Relaxed structures: amorphous La44Zr35Al21 oxynitride with 50% N

A learned potential made each cell by melting and quenching, and DFT then relaxed it at 0 K.

A cell of the glass, with its volume free (Al9La19N28O28Zr14), relaxed in r2SCAN+rVV10:
98
Lattice="11.5757 0 0 0 11.5757 0 0 0 11.5757" pbc="T T T"
O 4.255 0.7 0.143
N 6.11 7.974 0.25
Zr 9.365 5.389 0.729
N 1.433 0.504 0.836
Al 3.045 10.99 0.759
Al 9.015 10.975 0.839
O 2.78 3.896 0.927
O 1.727 7.507 0.886
O 9.246 7.532 0.893
N 9.157 3.285 1.203
O 11.312 5.18 1.24
La 11.411 8.65 1.358
N 6.079 3.121 1.504
Zr 7.494 8.412 1.706
La 4.103 8.098 1.822
O 10.315 0.096 1.897
N 7.782 10.403 2.047
La 5.673 0.484 2.172
Zr 4.224 3.798 2.32
N 3.841 10.433 2.321
Al 0.462 0.207 2.459
Zr 7.769 3.432 2.655
N 4.849 5.672 2.741
La 0.569 3.732 2.839
N 8.11 5.559 2.753
O 4.119 1.91 3.071
N 6.109 8.129 3.132
N 11.329 7.424 3.3
N 0.916 10.201 3.269
Al 6.473 6.234 3.409
O 0.639 1.506 3.66
Al 2.771 10.228 3.81
O 2.566 4.223 4.048
N 7.545 1.889 4.097
Zr 9.919 6.427 4.214
La 8.654 11.174 4.222
O 8.634 8.002 4.37
O 10.849 4.577 4.539
N 2.662 8.476 4.671
Zr 0.501 8.705 4.684
Al 6.889 8.305 4.775
La 3.833 6.317 4.912
La 3.173 1.906 5.106
N 6.32 6.59 5.256
O 10.368 10.108 5.373
N 3.215 11.13 5.425
N 7.337 9.733 5.813
Zr 7.123 2.35 6.113
N 10.835 7.263 6.061
La 0.346 0.18 6.181
La 0.865 4.823 6.268
Al 2.922 9.457 6.296
N 5.163 1.947 6.534
O 1.391 2.445 6.583
Zr 9.114 8.581 6.552
N 4.463 5.169 6.84
La 5.56 10.986 6.805
O 7.969 0.763 6.899
N 1.231 9.643 7.021
Zr 6.492 5.964 7.228
O 1.892 6.705 7.262
O 4.224 9.05 7.403
N 6.998 3.948 7.526
O 8.357 6.905 7.709
Zr 0.314 8.062 7.818
Zr 4.804 3.41 7.95
O 11.491 4.255 8.196
N 10.149 9.2 8.217
Zr 3.459 6.074 8.434
N 11.432 0.773 8.489
Zr 1.125 2.478 8.669
La 9.277 4.564 8.745
N 2.864 4.203 8.88
La 8.894 11.463 8.904
N 5.555 6.551 9.004
O 5.347 11.356 9.077
O 7.483 9.619 9.222
N 2.583 1.18 9.56
O 9.141 2.477 9.658
La 5.252 9.038 9.699
La 1.027 10.739 9.692
O 5.155 2.514 9.798
Al 4.369 0.904 9.907
O 0.866 8.099 9.854
La 8.916 8.052 9.98
O 10.307 5.9 10.412
O 3.295 6.766 10.47
N 0.718 2.983 10.755
O 7.825 5.031 10.846
La 7.185 2.625 10.947
La 1.039 5.325 10.853
Al 2.278 8.113 10.909
N 3.05 9.719 11.019
La 5.609 5.767 11.168
O 10.023 10.092 11.203
O 8.242 0.573 11.353
La 10.484 1.785 11.495
Zr 2.376 2.097 11.474

A cell of the glass, with its volume free (Al9La18N29O29Zr16), relaxed in r2SCAN+rVV10:
101
Lattice="11.4989 0 0 0 11.4989 0 0 0 11.4989" pbc="T T T"
N 5.308 1.691 0.109
N 9.481 9.273 0.139
O 8.074 0.43 0.184
O 0.552 11.065 0.287
N 4.748 10.426 0.63
Zr 7.177 2.105 1.046
N 11.281 3.729 0.957
O 5.701 6.436 1.045
N 0.213 6.954 1.039
O 8.472 6.55 1.061
La 4.181 4.553 1.225
Al 0.736 5.226 1.295
O 2.497 1.1 1.522
N 2.314 8.788 1.491
Zr 4.543 0.77 1.832
La 9.919 11.161 1.809
Al 7.039 7.078 2.049
Zr 4.391 9.017 2.019
O 6.563 3.808 2.104
Zr 1.589 10.724 2.059
O 9.03 2.005 2.173
N 2.191 4.899 2.281
N 6.496 8.801 2.307
Al 0.86 8.022 2.474
La 9.022 4.409 2.624
N 6.495 1.045 2.749
O 0.261 0.748 2.96
O 4.054 2.678 2.976
N 0.085 9.61 3.037
La 1.532 2.629 3.306
N 3.831 10.595 3.3
Al 8.232 1.321 3.587
O 7.431 6.202 3.562
Al 2.374 5.79 3.851
O 4.02 6.739 3.917
Zr 5.891 2.911 4.045
O 1.414 7.261 3.966
N 8.916 11.207 4.041
O 10.411 5.342 4.19
La 6.738 10.257 4.228
N 7.997 2.844 4.563
Al 3.623 0.127 4.876
Zr 5.777 6.484 4.897
La 11.216 10.977 5.046
N 1.75 4.589 5.135
La 9.316 7.302 5.072
N 5.022 1.328 5.304
N 5.402 4.489 5.341
O 7.149 8.174 5.315
N 2.077 1.022 5.384
Al 11.495 4.99 5.593
La 2.891 8.287 5.688
La 3.267 3.134 6.137
O 4.067 10.476 6.25
Zr 8.769 2.594 6.409
N 10.608 3.665 6.602
N 1.122 9.579 6.558
O 7.148 10.645 6.632
O 5.045 7.293 6.673
N 11.05 6.416 6.778
O 8.095 6.123 6.864
Zr 5.618 0.433 7.03
N 9.733 9.211 7.048
N 9.761 0.945 7.326
O 6.881 1.983 7.358
Al 8.786 10.808 7.397
La 6.208 4.67 7.638
Zr 0.006 8.251 7.636
La 2.186 11.364 7.604
O 2.475 7.159 7.725
La 7.214 8.269 7.741
Zr 9.753 5.386 8.095
O 8.502 3.712 8.208
O 3.896 3.938 8.191
Zr 11.057 2.491 8.273
O 1.395 1.908 8.648
N 4.336 0.768 8.716
Zr 4.051 7.682 8.943
La 1.952 5.099 9.122
O 5.874 6.578 9.114
N 8.213 10.701 9.186
O 5.561 9.274 9.359
La 7.928 1.619 9.522
N 11.033 4.325 9.476
N 2.814 9.518 9.616
O 8.904 6.559 9.661
Zr 4.411 2.618 9.843
O 6.147 3.621 9.793
N 11.465 8.219 9.794
La 10.485 10.509 9.947
Zr 4.352 10.664 10.13
O 10.353 1.827 10.217
N 3.023 6.77 10.446
N 2.914 3.562 10.841
La 7.083 5.518 10.858
Al 10.207 3.537 10.979
Zr 1.759 8.256 11.007
La 1.215 1.979 11.286
Zr 10.074 7.415 11.277
La 7.226 9.829 11.336
O 8.479 3.538 11.382

A cell of the glass, with its volume free (Al9La19N28O28Zr14), relaxed in r2SCAN+rVV10:
98
Lattice="11.3959 0 0 0 11.3959 0 0 0 11.3959" pbc="T T T"
La 1.327 11.296 0.378
La 2.159 4.734 0.475
N 5.431 7.044 0.571
O 3.43 1.175 0.765
N 8.867 2.355 0.78
O 9.625 7.109 0.869
N 3.436 9.5 0.919
Zr 4.841 10.938 0.932
O 6.69 9.825 0.955
Al 7.214 3.021 1.118
N 2.222 6.951 1.146
N 0.468 9.247 1.224
N 6.965 4.767 1.546
N 11.325 1.523 1.676
N 0.069 4.399 1.916
La 9.771 9.371 2.201
Al 9.443 1.44 2.311
O 6.244 2.18 2.326
La 9.206 5.304 2.286
Zr 2.066 8.597 2.428
N 8.371 0.015 2.741
O 2.965 4.266 2.683
La 3.276 1.631 3.011
Al 11.337 2.844 2.962
La 5.906 8.52 2.966
N 5.103 11.179 3.027
La 5.326 4.57 3.246
O 8.154 7.608 3.18
O 2.005 11.036 3.224
Al 6.679 0.722 3.288
Zr 1.18 5.227 3.49
N 9.609 2.709 3.749
O 3.781 8.646 3.893
N 1.629 7.133 4.063
N 10.775 9.836 4.379
N 0.977 3.28 4.524
O 5.253 6.432 4.601
N 10.474 5.601 4.679
O 7.301 4.311 4.839
Al 8.089 2.672 4.907
O 4.481 3.01 4.926
Zr 0.889 11.101 5.008
N 6.956 1.185 5.12
La 8.181 6.672 5.238
O 6.631 9.34 5.206
Zr 3.343 7.114 5.333
La 4.25 10.539 5.252
La 8.738 10.612 5.269
O 2.7 0.997 5.426
Zr 10.584 3.755 5.61
La 11.373 7.826 5.747
Zr 2.702 3 5.871
O 1.823 9.659 5.921
O 3.296 5.066 6.155
N 8.984 2.547 6.536
O 4.125 8.428 6.65
O 9.156 8.69 6.619
La 5.616 4.46 6.66
N 0.083 0.627 6.884
O 1.792 6.999 6.918
O 6.873 6.408 7.13
Zr 6.867 1.085 7.216
O 0.05 3.789 7.508
La 6.246 8.717 7.494
O 5.341 11.073 7.587
N 2.831 2.797 7.908
O 9.558 5.739 7.889
Zr 9.946 1.519 7.983
N 8.487 11.385 8.146
N 6.363 2.775 8.168
La 2.266 8.949 8.205
Zr 1.523 1.198 8.353
La 2.111 5.166 8.428
Al 8.047 6.365 8.5
Zr 9.47 9.445 8.67
Al 10.408 4.505 8.8
O 11.33 8.722 8.82
N 8.02 8.1 9.062
Al 4.565 10.711 9.235
N 2.786 11.269 9.208
O 9.256 3.179 9.395
Al 7.477 3.541 9.449
O 4.545 8.937 9.415
N 7.284 5.345 9.759
O 2.282 7.158 9.759
N 0.087 1.468 9.877
La 4.402 2.252 9.863
N 0.113 4.717 10.27
N 5.612 0.183 10.434
N 3.988 4.579 10.362
O 9.305 9.827 10.753
O 6.536 2.94 10.873
La 7.859 0.205 11.035
La 0.113 7.468 10.981
Zr 5.808 5.192 11.159
Zr 3.714 7.801 11.199
Zr 10.715 2.853 11.273
La 7.628 7.915 11.318

A cell of the glass, with its volume free (Al9La19N30O29Zr16), relaxed in r2SCAN+rVV10:
103
Lattice="11.6839 0 0 0 11.6839 0 0 0 11.6839" pbc="T T T"
N 10.324 9.651 0.115
La 10.314 1.132 0.177
O 5.999 6.587 0.219
La 2.217 1.892 0.309
N 4.569 8.892 0.416
Zr 0.695 4.67 0.475
Zr 10.05 7.416 0.628
N 6.247 11.24 0.707
O 8.874 5.624 0.904
O 4.877 3.987 0.967
N 0.09 6.521 1.106
Zr 6.931 4.969 1.168
O 3.983 0.957 1.255
La 8.15 10.167 1.581
Al 5.34 7.523 1.657
N 2.051 3.991 1.84
O 3.764 6.515 1.808
Zr 4.619 10.491 1.88
O 0.189 1.872 2.107
Al 3.71 4.765 2.109
La 1.922 7.861 2.07
N 9.174 0.627 2.169
O 2.598 10.003 2.357
N 9.401 7.862 2.727
N 7.191 3.639 2.849
N 6.41 6.276 2.827
N 5.964 8.996 2.88
Al 10.758 0.994 3.152
La 4.726 1.924 3.295
La 9.834 5.476 3.258
Zr 8.245 1.966 3.382
O 11.464 11.142 3.583
La 0.965 3.357 3.834
N 4.244 4.295 3.806
Zr 7.611 7.717 3.904
N 4.65 11.355 3.856
Al 6.103 4.826 3.975
O 2.494 1.554 4.189
O 0.764 8.413 4.234
Zr 10.49 9.507 4.18
N 10.051 2.439 4.274
N 8.421 9.755 4.493
La 2.225 10.727 4.507
O 6.913 1.541 4.81
O 0.09 5.687 4.784
Zr 5.644 9.93 4.871
N 8.527 6.071 5.063
Al 1.107 7.082 5.397
O 2.824 6.627 5.469
Zr 3.68 4.868 5.712
O 6.511 8.092 5.801
O 3.887 9.531 5.802
Al 2.743 1.782 5.916
N 5.879 4.758 5.9
O 2.093 3.444 6.04
N 10.704 10.142 6.147
Al 6.128 1.038 6.298
La 8.597 3.214 6.342
O 6.551 11.014 6.491
O 1.853 0.456 6.634
N 4.436 1.795 6.603
Zr 8.558 9.887 6.624
Zr 6.95 6.292 6.752
La 10.297 6.109 6.907
N 0.602 7.5 7.125
Al 11.199 8.926 7.431
N 6.984 2.139 7.529
La 4.018 8.036 7.631
N 9.288 8.245 7.659
La 11.369 0.295 7.817
O 3.699 4.726 7.827
Zr 5.236 3.262 7.925
O 8.323 5.11 7.92
O 9.765 2.141 8.025
N 5.821 6.683 8.408
N 9.098 10.959 8.411
La 3.582 0.303 8.626
La 1.608 3.557 8.58
O 11.346 4.821 8.551
Zr 7.962 0.883 8.887
N 11.643 9.744 9.073
O 1.522 1.385 9.253
N 4.04 9.826 9.427
O 6.099 0.209 9.607
N 4.386 2.612 9.641
La 0.732 6.859 9.606
O 3.148 7.205 9.702
Zr 9.455 9.24 9.715
La 9.358 3.938 9.904
La 7.472 6.721 10.032
N 9.997 7.139 10.242
La 4.291 5.281 10.468
N 8.413 1.8 10.618
N 1.913 4.809 10.593
Al 3.414 8.656 10.708
Zr 5.892 10.098 10.695
O 7.005 4.345 10.82
N 7.644 9.068 10.751
Zr 0.47 10.039 11.025
La 6.027 1.897 11.388
O 11.078 3.301 11.371
O 1.764 8.573 11.414
O 0.788 0.194 11.561

A cell of the glass, with its volume free (Al9La20N29O30Zr15), relaxed in r2SCAN+rVV10:
103
Lattice="11.7328 0 0 0 11.7328 0 0 0 11.7328" pbc="T T T"
N 2.416 5.743 0.246
Zr 0.369 1.393 0.344
Al 4.197 6.336 0.287
La 8.182 10.077 0.279
N 10.359 11.702 0.299
N 9.801 8.12 0.466
O 7.583 0.879 0.572
La 10.363 4.533 0.59
N 5.094 4.78 0.605
N 1.638 11.447 0.555
La 3.193 3.447 1.054
N 5.853 10.285 1.221
La 0.118 9.738 1.276
Al 9.176 0.94 1.399
Zr 6.776 4.427 1.449
N 4.169 1.124 1.484
N 3.966 7.753 1.524
Zr 6.061 0.57 2.05
N 1.121 2.319 2.031
Al 9.218 7.648 2.054
N 9.767 2.495 2.197
Zr 2.172 6.496 2.235
O 0.229 5.457 2.297
O 6.496 2.719 2.462
O 7.513 8.107 2.52
O 8.849 11.403 2.665
N 9.13 5.904 2.817
La 2.41 0.398 3.072
La 5.244 8.869 3.08
N 2.72 4.772 3.235
N 0.448 10.856 3.198
O 6.353 5.479 3.276
O 10.096 8.489 3.348
Zr 0.892 3.744 3.501
O 1.025 7.687 3.472
Al 7.607 6.613 3.554
La 10.782 0.801 3.899
Zr 10.982 6.522 3.92
La 8.676 3.475 4.026
N 6.263 11.439 3.992
La 4.754 4.116 4.452
La 8.325 9.89 4.486
O 4.132 1.757 4.575
N 11.17 4.659 4.882
N 0.952 2.241 5.003
O 7.632 7.319 5.141
La 0.296 9.458 5.088
O 6.631 2.917 5.322
O 2.371 10.818 5.273
N 4.717 8.137 5.407
Zr 5.759 0.987 5.456
O 10.078 10.876 5.518
N 9.727 2.174 5.775
N 10.966 7.289 5.92
Al 6.124 7.165 6.048
O 5.733 5.428 6.225
Zr 3.604 9.56 6.319
Zr 11.359 3.187 6.357
La 2.602 1.353 6.473
O 4.603 11.449 6.574
La 0.996 6.331 6.948
O 1.826 8.581 6.958
O 4.202 3.021 7.096
La 9.133 6.094 7.062
O 7.622 10.271 7.161
La 8.952 0.485 7.3
Zr 6.29 3.701 7.398
O 6.688 1.48 7.596
O 6.656 7.477 7.706
O 11.001 4.833 7.761
N 0.921 2.859 8.206
N 8.027 4.25 8.346
O 4.03 9.309 8.263
La 4.457 6.91 8.499
O 2.625 0.461 8.697
Zr 7.922 8.966 8.743
La 5.332 11.359 8.762
O 2.371 5.865 9.021
N 5.475 4.721 9.081
N 8.794 7.015 9.213
La 1.715 9.862 9.25
Al 1.222 1.434 9.312
La 3.477 3.496 9.271
Al 11.522 4.027 9.354
O 0.059 0.107 9.456
O 8.923 0.739 9.58
N 9.696 9.698 9.693
Zr 7.37 5.499 9.809
O 5.018 1.494 10.217
N 6.62 9.603 10.188
Al 10.237 11.427 10.188
La 7.347 2.215 10.318
Zr 10.491 7.719 10.35
N 11.435 5.603 10.375
Al 1.39 6.354 10.545
N 0.877 8.18 10.506
O 3.772 10.389 10.58
O 11.087 2.858 10.709
O 5.026 7.186 10.703
N 2.074 2.095 10.901
Zr 3.369 0.492 11.452
N 7.984 4.386 11.462
Zr 5.002 9.153 11.48

A cell of the glass, with its volume free (Al9La19N30O29Zr16), relaxed in r2SCAN+rVV10:
103
Lattice="11.7414 0 0 0 11.7414 0 0 0 11.7414" pbc="T T T"
O 9.659 3.195 0.091
La 8.393 8.478 0.132
La 2.532 11.214 0.228
N 2.964 8.961 0.605
N 3.279 4.022 0.665
N 9.343 6.125 0.81
O 1.502 6.539 0.779
Zr 11.197 7.076 0.963
O 7.172 1.479 1.056
O 0.447 11.636 1.063
O 4.061 1.124 1.214
O 0.417 3.325 1.19
O 6.582 9.815 1.153
Zr 5.86 0.016 1.348
Al 10.773 10.613 1.409
La 5.285 5.55 1.719
Al 3.756 2.694 1.901
Zr 10.301 4.038 1.862
O 6.996 7.319 1.945
N 10.989 8.841 1.972
Zr 1.831 4.767 2.093
N 7.973 4.327 2.234
Al 7.091 2.747 2.284
O 5.379 3.257 2.378
Al 8.285 6.133 2.43
N 11.564 5.54 2.666
La 1.895 8.044 2.844
La 0.67 1.419 2.87
O 10.159 11.53 2.878
Zr 6.084 9.005 3.052
N 2.481 3.002 3.191
N 5.472 11.038 3.31
O 10.387 2.743 3.354
N 3.102 5.855 3.475
O 7.566 1.859 3.735
N 4.17 8.528 3.692
N 2.057 11.616 4.038
N 8.929 6.599 4.116
La 9.86 9.336 4.182
Zr 9.397 1.211 4.351
N 5.913 6.054 4.443
Zr 3.748 10.483 4.409
Zr 3.649 3.947 4.587
Zr 10.855 6.037 4.571
O 7.33 8.813 4.617
Al 4.287 6.917 4.704
N 0.011 7.806 4.705
Al 7.37 7.068 5.091
La 7.219 4.001 5.156
O 8.743 11.262 5.227
N 5.219 2.737 5.319
O 11.331 1.125 5.383
La 6.398 0.444 5.628
O 2.082 9.579 5.842
Zr 1.097 11.509 5.827
O 4.672 10.652 6.112
O 8.661 2.215 6.16
Al 0.598 8.613 6.203
O 11.311 10.12 6.171
O 10.815 5.037 6.327
N 2.775 3.952 6.365
O 3.864 7.221 6.409
O 7.582 6.985 6.84
La 0.141 3.171 7.112
Zr 4.662 3.094 7.286
La 9.792 0.028 7.403
N 6.469 3.993 7.545
N 1.678 0.675 7.621
O 0.849 7.625 7.613
La 3.443 9.214 7.757
N 7.502 11.523 7.797
La 2.509 5.82 7.914
La 7.505 9.105 7.897
N 4.69 1.169 8.143
Zr 8.19 3.03 8.366
O 10.09 2.216 8.535
O 9.773 9.378 8.508
La 10.635 6.333 8.586
Al 2.961 1.569 8.684
N 0.529 4.749 8.89
La 6.446 5.991 8.857
O 5.39 9.916 8.856
Zr 6.098 0.207 9.177
N 3.36 3.388 9.151
Al 1.098 11.66 9.216
N 8.608 4.871 9.338
O 11.116 11.738 9.473
N 3.482 7.513 9.629
N 7.333 1.939 9.891
N 1.467 9.979 9.923
N 7.209 8.008 9.997
Zr 10.972 9.689 10.075
O 2.066 1.11 10.197
La 1.451 3.553 10.694
N 11.341 7.722 10.716
La 5.096 2.965 10.825
La 9.379 1.108 10.914
Zr 1.928 8.01 10.856
La 5.148 8.892 10.906
O 5.238 11.387 11.137
Zr 8.27 4.677 11.344
N 6.229 4.924 11.271
N 9.742 10.5 11.596
